Relaxed structures: Fd-3m ZnAl2O4(110) on P-4m2 Si3Ge(112) [diamond structure (110)]

1 cell of ZnAl2O4(110) on 1 of Si3Ge(112), with [1-10] along [1-10]; the film is strained by −3.8% and −4.0% in the plane and +2.9% along its normal. The learned potential PET-MAD placed the film on the substrate, for up to three pairs of terminations. DFT then relaxed up to 6 Å on each side of the interface, with the rest of the substrate held and the rest of the film rigid, and the same atoms of each slab alone.

The interface (28 Al, 12 Ge, 4 H, 56 O, 36 Si and 14 Zn atoms), relaxed in r2SCAN+rVV10:
150
Lattice="5.4703 0 0 0 7.7543 0 0 0 60.48" pbc="T T F"
H 3.625 5.804 7.842
H 3.58 1.839 7.872
H 0.528 3.796 7.858
H 0.485 7.722 7.885
Si 2.723 1.865 9.099
Si 1.407 3.798 9.066
Ge 2.717 5.775 9.082
Si 1.353 7.719 9.101
Si 4.115 1.853 10.986
Ge 0.006 3.818 10.994
Si 4.096 5.774 11.021
Si 5.467 7.686 11.013
Ge 2.735 1.874 12.937
Si 2.737 5.747 12.942
Si 1.374 7.663 12.918
Si 1.366 3.836 12.961
Si 4.103 1.885 14.893
Si 0 3.805 14.874
Si 4.103 5.724 14.855
Ge 0 7.682 14.874
Si 2.735 1.875 16.813
Si 1.368 3.794 16.794
Ge 2.735 5.752 16.813
Si 1.368 7.71 16.832
Si 4.103 1.865 18.732
Ge 0 3.823 18.751
Si 4.103 5.781 18.77
Si 0 7.7 18.751
Ge 2.735 1.893 20.69
Si 1.368 3.851 20.709
Si 2.735 5.77 20.69
Si 1.368 7.69 20.671
Si 4.103 1.922 22.648
Si 0 3.841 22.628
Si 4.103 5.76 22.609
Ge 0 7.718 22.628
Si 1.368 3.831 24.548
Si 2.735 1.911 24.567
Ge 2.735 5.789 24.567
Si 1.368 7.746 24.586
Si 4.096 1.859 26.477
Ge 0.002 3.814 26.522
Si 4.112 5.783 26.525
Si 0.002 7.705 26.517
Ge 2.746 1.814 28.44
Si 2.698 5.763 28.418
Si 1.402 3.816 28.471
Si 1.311 7.659 28.478
Si 4.174 5.884 30.231
Si 4.236 1.865 30.295
Si 0.103 3.783 30.445
Ge 0.228 7.625 30.653
O 3.173 2.395 31.56
O 3.243 5.962 31.795
Al 3.188 4.102 31.997
Zn 0.439 3.136 32.934
Zn 3.144 1.388 33.234
O 1.919 4.381 33.239
Al 1.818 6.279 33.245
O 4.601 0.244 33.323
O 1.686 0.267 33.322
O 4.402 4.348 33.313
Al 4.478 6.246 33.329
O 0.428 6.242 34.427
O 3.129 6.091 34.521
Al 0.413 0.43 34.602
O 0.409 2.283 34.78
Al 3.137 4.27 34.752
O 3.136 2.443 34.86
O 1.605 0.476 36.136
O 4.674 0.474 36.129
Al 1.761 2.332 36.122
Al 4.517 2.334 36.117
Zn 0.405 5.339 36.138
O 1.915 4.205 36.157
O 4.36 4.208 36.162
Zn 3.138 7.141 36.157
O 0.402 2.255 37.406
O 3.137 2.422 37.407
Al 0.403 0.4 37.6
Al 3.139 4.277 37.599
O 3.138 6.133 37.792
O 0.402 6.299 37.792
O 1.614 0.333 39.066
O 4.663 0.336 39.066
Zn 3.137 1.457 39.066
Zn 0.402 3.22 39.066
O 1.928 4.341 39.067
O 4.349 4.344 39.067
Al 1.77 6.215 39.066
Al 4.505 6.216 39.067
O 3.138 6.132 40.34
O 0.402 6.299 40.341
Al 0.404 0.4 40.533
Al 3.138 4.277 40.534
O 0.403 2.256 40.726
O 3.137 2.421 40.726
O 1.614 0.466 42.001
O 4.663 0.464 42.001
Al 1.77 2.339 42.001
Al 4.505 2.337 42
O 1.928 4.213 42
O 4.349 4.21 42
Zn 0.402 5.335 42.001
Zn 3.137 7.097 42
O 0.402 2.255 43.274
O 3.137 2.422 43.275
Al 0.403 0.4 43.468
Al 3.139 4.277 43.467
O 3.138 6.133 43.66
O 0.402 6.299 43.66
O 1.614 0.333 44.934
O 4.663 0.336 44.934
Zn 3.137 1.457 44.935
Zn 0.402 3.22 44.934
O 1.928 4.341 44.935
O 4.349 4.344 44.935
Al 1.77 6.215 44.934
Al 4.505 6.216 44.935
O 3.138 6.132 46.208
O 0.402 6.299 46.209
Al 0.404 0.4 46.401
Al 3.138 4.277 46.402
O 0.403 2.256 46.594
O 3.137 2.421 46.594
O 1.903 4.21 47.843
O 4.372 4.21 47.841
Zn 3.137 7.17 47.809
O 1.597 0.472 47.867
O 4.678 0.47 47.867
Al 1.784 2.321 47.878
Al 4.492 2.321 47.878
Zn 0.402 5.373 47.885
O 0.402 2.263 49.138
O 3.138 2.447 49.177
Al 3.137 4.258 49.241
Al 0.403 0.449 49.431
O 3.136 6.085 49.401
O 0.404 6.299 49.617
O 1.69 0.334 50.727
O 4.585 0.333 50.725
Zn 0.4 3.24 50.7
Al 1.88 6.348 50.686
Al 4.396 6.348 50.682
O 1.844 4.43 50.767
O 4.428 4.433 50.759
Zn 3.138 1.46 51.26
Al 3.14 4.295 52.014
O 3.139 6.095 52.048
O 3.153 2.741 52.64

The strained slab of Fd-3m ZnAl2O4(110) alone (28 Al, 56 O and 14 Zn atoms), relaxed in r2SCAN+rVV10:
98
Lattice="5.4703 0 0 0 7.7543 0 0 0 34.56" pbc="T T F"
O 3.107 2.64 6.647
O 3.103 5.994 7.222
Al 3.103 4.197 7.261
Zn 3.102 1.368 8.03
O 1.654 0.238 8.549
O 4.551 0.238 8.55
O 1.81 4.33 8.514
O 4.394 4.33 8.517
Zn 0.366 3.13 8.563
Al 1.845 6.254 8.583
Al 4.359 6.254 8.584
O 0.367 6.204 9.657
Al 0.367 0.351 9.846
O 3.102 5.99 9.865
Al 3.102 4.16 10.028
O 0.367 2.166 10.14
O 3.102 2.346 10.097
O 1.563 0.371 11.41
O 4.641 0.371 11.41
Al 1.747 2.221 11.402
Al 4.456 2.22 11.402
O 1.87 4.109 11.432
O 4.334 4.109 11.432
Zn 0.367 5.272 11.389
Zn 3.102 7.064 11.466
O 0.366 2.154 12.687
O 3.101 2.321 12.688
Al 0.367 0.299 12.88
Al 3.103 4.177 12.879
O 3.102 6.032 13.072
O 0.366 6.198 13.072
O 1.578 0.232 14.346
O 4.627 0.235 14.346
Zn 3.101 1.357 14.347
Zn 0.366 3.12 14.346
O 1.892 4.241 14.347
O 4.313 4.243 14.347
Al 1.734 6.114 14.346
Al 4.469 6.116 14.347
O 3.102 6.031 15.62
O 0.366 6.199 15.622
Al 0.368 0.299 15.813
Al 3.102 4.176 15.814
O 0.367 2.155 16.006
O 3.101 2.321 16.006
O 1.578 0.366 17.281
O 4.627 0.364 17.281
Al 1.734 2.239 17.281
Al 4.469 2.237 17.28
O 1.892 4.112 17.28
O 4.314 4.109 17.28
Zn 0.366 5.234 17.281
Zn 3.101 6.997 17.28
O 0.366 2.154 18.554
O 3.101 2.321 18.556
Al 0.367 0.299 18.748
Al 3.103 4.177 18.747
O 3.102 6.032 18.94
O 0.366 6.198 18.94
O 1.578 0.232 20.214
O 4.627 0.235 20.214
Zn 3.101 1.357 20.215
Zn 0.366 3.12 20.214
O 1.892 4.241 20.215
O 4.313 4.243 20.215
Al 1.734 6.114 20.214
Al 4.469 6.116 20.215
O 3.102 6.031 21.488
O 0.366 6.199 21.49
Al 0.368 0.299 21.681
Al 3.102 4.176 21.682
O 0.367 2.155 21.874
O 3.101 2.321 21.874
O 1.561 0.371 23.147
O 4.642 0.37 23.147
O 1.867 4.11 23.123
O 4.336 4.109 23.122
Zn 3.101 7.069 23.09
Al 1.748 2.221 23.159
Al 4.456 2.22 23.158
Zn 0.366 5.272 23.166
O 0.366 2.162 24.418
O 3.102 2.347 24.457
Al 3.101 4.157 24.521
Al 0.367 0.348 24.711
O 3.101 5.985 24.681
O 0.368 6.198 24.897
O 1.655 0.233 26.007
O 4.549 0.232 26.005
Zn 0.364 3.139 25.98
O 1.808 4.329 26.047
O 4.393 4.332 26.039
Al 1.844 6.248 25.967
Al 4.36 6.247 25.962
Zn 3.102 1.359 26.54
Al 3.105 4.194 27.294
O 3.103 5.994 27.328
O 3.118 2.641 27.92
